Relaxed crystal structures

CsCuF5 (Immm), relaxed in r2SCAN:
{"group": "Immm", "cell": {"a": 3.918, "b": 6.86, "c": 8.44}, "sites": [["Cs", "2c", 0.5, 0.5, 0], ["Cu", "2a", 0, 0, 0], ["F", "2b", 0.5, 0, 0], ["F", "8l", 0, 0.1825, 0.1464]]}

RbCuF4 (P4/mbm), relaxed in r2SCAN:
{"group": "P4/mbm", "cell": {"a": 5.243, "c": 6.282}, "sites": [["Rb", "2c", 0, 0.5, 0.5], ["Cu", "2a", 0, 0, 0], ["F", "4e", 0, 0, 0.2936], ["F", "4g", 0.1931, 0.6931, 0]]}

NaCuF4 (P21/c), relaxed in r2SCAN:
{"group": "P2_1/c", "cell": {"a": 5.799, "b": 4.829, "c": 5.432, "beta": 107.59}, "sites": [["Na", "2d", 0.5, 0, 0.5], ["Cu", "2a", 0, 0, 0], ["F", "4e", 0.1037, 0.2825, 0.8095], ["F", "4e", 0.3099, 0.8641, 0.0954]]}
